Relaxed structures: Cmc21 BaZnF4(010) on Fd-3m ZnGa2O4(110)

2 cells of BaZnF4(010) on 1 of ZnGa2O4(110), with [001] along [1-10]; the film is strained by +2.1% and −1.2% in the plane and −0.1% along its normal. The learned potential PET-MAD placed the film on the substrate, for up to three pairs of terminations. DFT then relaxed up to 6 Å on each side of the interface, with the rest of the substrate held and the rest of the film rigid, and the same atoms of each slab alone.

The interface (12 Ba, 48 F, 28 Ga, 56 O and 26 Zn atoms), relaxed in r2SCAN+rVV10:
170
Lattice="5.8848 0 0 0 8.3223 0 0 0 56" pbc="T T F"
O 2.953 4.869 6.888
O 2.944 1.288 7.268
Ga 2.947 3.179 7.311
Zn 2.944 6.181 8.282
O 1.551 2.928 8.638
O 4.336 2.924 8.643
O 1.428 7.407 8.592
O 4.459 7.407 8.593
Ga 1.605 0.915 8.67
Ga 4.281 0.913 8.673
Zn 0 3.943 8.895
O 0.002 0.962 9.777
Ga 0.002 7.223 9.85
O 2.943 1.165 10.042
Ga 2.942 3.124 10.123
O 2.942 5.07 10.153
O 0.001 5.299 10.165
Zn 0 2.032 11.488
O 1.576 3.222 11.524
O 4.307 3.221 11.525
Ga 1.485 5.237 11.506
Ga 4.399 5.237 11.505
O 1.31 7.183 11.49
O 4.574 7.184 11.491
Zn 2.942 8.228 11.564
O 2.942 5.106 12.834
O 0 5.296 12.834
Ga 2.942 3.121 12.969
Ga 0 7.282 12.969
O 0 0.945 13.103
O 2.942 1.135 13.103
Ga 1.471 1.04 14.44
Ga 4.414 1.04 14.44
O 1.605 3.026 14.44
O 4.279 3.026 14.44
Zn 0 4.161 14.44
Zn 2.942 6.242 14.44
O 1.337 7.377 14.44
O 4.548 7.377 14.44
O 0 0.945 15.777
O 2.942 1.135 15.777
Ga 2.942 3.121 15.911
Ga 0 7.282 15.911
O 2.942 5.106 16.045
O 0 5.296 16.045
Zn 2.942 0 17.382
Zn 0 2.081 17.382
O 1.605 3.216 17.382
O 4.279 3.216 17.382
Ga 1.471 5.202 17.382
Ga 4.414 5.202 17.382
O 1.337 7.187 17.382
O 4.548 7.187 17.382
O 2.942 5.106 18.719
O 0 5.296 18.719
Ga 2.942 3.121 18.854
Ga 0 7.282 18.854
O 0 0.945 18.988
O 2.942 1.135 18.988
Ga 1.471 1.04 20.325
Ga 4.414 1.04 20.325
O 1.605 3.026 20.325
O 4.279 3.026 20.325
Zn 0 4.161 20.325
Zn 2.942 6.242 20.325
O 1.337 7.377 20.325
O 4.548 7.377 20.325
O 0 0.945 21.662
O 2.942 1.135 21.662
Ga 2.942 3.121 21.796
Ga 0 7.282 21.796
O 2.942 5.106 21.93
O 0 5.296 21.93
O 4.299 3.226 23.245
Zn 2.945 8.239 23.208
Zn 0 2.052 23.266
O 1.585 3.225 23.251
Ga 1.481 5.23 23.255
Ga 4.404 5.231 23.258
O 1.313 7.181 23.27
O 4.574 7.18 23.264
O 2.941 5.085 24.6
O 0.003 5.284 24.606
O 2.942 1.174 24.724
Ga 2.945 3.138 24.673
Ga 0.008 7.226 24.889
O 0.008 0.991 24.972
Zn 0.016 3.918 25.889
Ga 1.603 0.929 26.086
Ga 4.295 0.923 26.072
O 4.316 2.937 26.138
O 1.416 7.425 26.145
O 4.465 7.419 26.113
O 1.582 2.927 26.179
Zn 2.946 6.226 26.368
O 2.963 1.225 27.497
Ga 2.986 3.159 27.549
O 2.925 4.932 27.756
F 4.493 2.977 29.054
F 4.535 7.251 29.244
F 1.673 2.982 29.348
F 1.657 7.25 29.562
Ba 3.119 0.888 30.181
Ba 3.081 5.221 30.206
Zn 0.038 3.047 30.514
Zn 0.037 7.205 30.556
F 0.024 1.024 30.826
F 0.028 5.071 30.756
F 4.166 3.056 31.648
F 4.222 7.212 31.768
F 1.215 3.074 32.208
F 1.177 7.187 32.271
F 2.903 0.972 33.085
F 2.922 5.127 33.141
Zn 2.984 3.053 33.25
Zn 2.973 7.207 33.283
Ba 0.232 0.97 33.996
Ba 0.234 5.129 34.012
F 4.555 3.056 34.412
F 4.555 7.218 34.412
F 1.785 3.041 34.833
F 1.785 7.202 34.833
F 4.729 0.954 36.26
F 4.729 5.115 36.26
F 1.613 0.976 36.684
F 1.613 5.137 36.684
Ba 3.197 3.045 37.044
Ba 3.197 7.206 37.044
Zn 0.038 0.956 37.858
Zn 0.038 5.117 37.858
F 5.85 3.04 38.041
F 5.85 7.201 38.041
F 4.03 0.959 38.72
F 4.03 5.12 38.72
F 1.089 0.954 39.526
F 1.089 5.115 39.526
F 2.91 3.042 40.209
F 2.91 7.203 40.209
Zn 2.981 0.96 40.391
Zn 2.981 5.121 40.391
Ba 0.254 3.047 41.201
Ba 0.254 7.209 41.201
F 4.555 0.976 41.566
F 4.555 5.137 41.566
F 1.785 0.96 41.988
F 1.785 5.121 41.988
F 4.729 3.034 43.414
F 4.729 7.196 43.414
F 1.613 3.057 43.839
F 1.613 7.218 43.839
Ba 3.197 0.965 44.199
Ba 3.197 5.126 44.199
Zn 0.034 3.046 44.999
Zn 0.034 7.207 44.999
F 5.853 0.966 45.213
F 5.853 5.127 45.213
F 4.066 3.046 45.911
F 4.066 7.207 45.911
F 1.217 3.043 46.575
F 1.217 7.204 46.575
F 2.99 0.966 47.398
F 2.99 5.127 47.398
Zn 3.073 3.047 47.666
Zn 3.073 7.208 47.666
Ba 0.344 0.966 48.153
Ba 0.344 5.127 48.153
F 4.745 3.046 48.649
F 4.745 7.207 48.649
F 1.739 3.047 49.092
F 1.739 7.208 49.092

The strained slab of Cmc21 BaZnF4(010) alone (12 Ba, 48 F and 12 Zn atoms), relaxed in r2SCAN+rVV10:
72
Lattice="5.8848 0 0 0 8.3223 0 0 0 33.6" pbc="T T F"
F 4.681 3.055 6.831
F 4.683 7.217 6.832
F 1.808 3.053 7.262
F 1.807 7.214 7.265
Ba 3.284 0.973 7.778
Ba 3.285 5.134 7.778
Zn 0.135 3.054 8.246
Zn 0.136 7.215 8.248
F 0.059 0.973 8.525
F 0.058 5.135 8.525
F 4.176 3.05 9.356
F 4.176 7.213 9.357
F 1.145 3.054 9.996
F 1.145 7.215 9.997
F 2.923 0.971 10.698
F 2.924 5.133 10.7
Zn 2.987 3.051 10.933
Zn 2.987 7.215 10.933
Ba 0.251 0.973 11.688
Ba 0.253 5.133 11.689
F 4.567 3.059 12.089
F 4.567 7.22 12.089
F 1.797 3.043 12.511
F 1.797 7.204 12.511
F 4.741 0.956 13.937
F 4.741 5.117 13.937
F 1.625 0.979 14.362
F 1.625 5.14 14.362
Ba 3.208 3.048 14.722
Ba 3.208 7.209 14.722
Zn 0.05 0.958 15.535
Zn 0.05 5.12 15.535
F 5.862 3.043 15.718
F 5.862 7.204 15.718
F 4.042 0.961 16.398
F 4.042 5.122 16.398
F 1.101 0.956 17.203
F 1.101 5.117 17.203
F 2.922 3.045 17.886
F 2.922 7.206 17.886
Zn 2.993 0.962 18.069
Zn 2.993 5.123 18.069
Ba 0.266 3.05 18.879
Ba 0.266 7.211 18.879
F 4.567 0.978 19.244
F 4.567 5.139 19.244
F 1.797 0.962 19.665
F 1.797 5.124 19.665
F 4.741 3.037 21.092
F 4.741 7.198 21.092
F 1.625 3.059 21.516
F 1.625 7.22 21.516
Ba 3.208 0.967 21.877
Ba 3.208 5.128 21.877
Zn 0.046 3.048 22.677
Zn 0.046 7.209 22.677
F 5.865 0.968 22.891
F 5.865 5.13 22.891
F 4.078 3.049 23.589
F 4.078 7.21 23.589
F 1.229 3.045 24.253
F 1.229 7.206 24.253
F 3.002 0.968 25.076
F 3.002 5.13 25.076
Zn 3.085 3.049 25.343
Zn 3.085 7.21 25.343
Ba 0.356 0.968 25.83
Ba 0.356 5.13 25.83
F 4.757 3.048 26.327
F 4.757 7.209 26.327
F 1.751 3.05 26.769
F 1.751 7.211 26.769
